Relaxed point defects in HgMgSe2 (I-42d)

Each is one defect in a periodic cell, named by the atoms that it adds and removes. Nearby atoms may have rearranged, and its site needn't be the most stable one. Unless it was free, the lattice is the bulk crystal's, which may come from another functional.

One Mg vacancy (Hg16Mg15Se32), relaxed in r2SCAN:
63
Lattice="-12.0828 0 0 0 -12.0828 0 18.1242 18.1242 12.195" pbc="T T T"
Hg 0 0 0.027
Mg -2.94 -9.133 0.078
Hg -6.042 -6.042 0.123
Mg -9.143 -2.951 0.078
Se -1.544 -7.541 1.516
Se 1.543 -4.543 1.516
Se -1.616 -1.529 1.507
Se -7.663 -1.425 1.525
Se -4.42 1.424 1.525
Se 1.615 1.528 1.507
Se -7.681 -7.582 1.579
Se -4.402 -4.502 1.579
Hg -6.123 -3.009 2.985
Hg 0.182 -2.835 3.048
Hg -0.183 2.834 3.048
Hg -5.96 3.008 2.985
Mg -2.967 -6.062 3.055
Mg 2.967 -6.021 3.055
Mg -2.946 0.001 3.102
Mg 2.945 -0.002 3.102
Se -1.406 -4.626 4.538
Se 1.405 4.625 4.538
Se 4.536 -4.642 4.577
Se -4.596 -1.371 4.574
Se 4.596 1.37 4.574
Se -4.537 4.642 4.577
Se 1.381 -1.248 4.679
Se -1.381 1.248 4.679
Hg -3.343 -3.355 5.665
Hg 3.343 3.355 5.665
Hg 3 -2.871 5.871
Hg -3.001 2.87 5.871
Mg 6.041 0 6.242
Mg 0 6.041 6.205
Mg 6.041 6.041 6.153
Se 10.662 4.411 7.579
Se 1.42 7.671 7.579
Se 0.834 0.858 7.719
Se 7.534 1.512 7.654
Se 4.578 4.546 7.66
Se 7.504 7.536 7.66
Se 4.549 10.57 7.654
Se 11.249 11.224 7.719
Mg 6.059 2.998 9.119
Hg 9.192 5.941 9.14
Hg 2.89 6.141 9.14
Mg 6.024 9.084 9.119
Mg 11.956 2.863 9.177
Mg 12.209 9.22 9.177
Hg 2.879 12.043 9.208
Hg 9.204 12.122 9.208
Se 13.559 4.368 10.581
Se 7.537 4.458 10.648
Se 4.546 7.624 10.648
Se 10.606 7.714 10.581
Se 7.603 10.493 10.605
Se 4.48 13.672 10.605
Se 13.626 10.44 10.89
Se 10.539 13.725 10.89
Hg 12.083 6.041 12.089
Hg 6.041 12.082 12.095
Mg 9.074 9.059 12.169
Mg 15.091 15.106 12.169
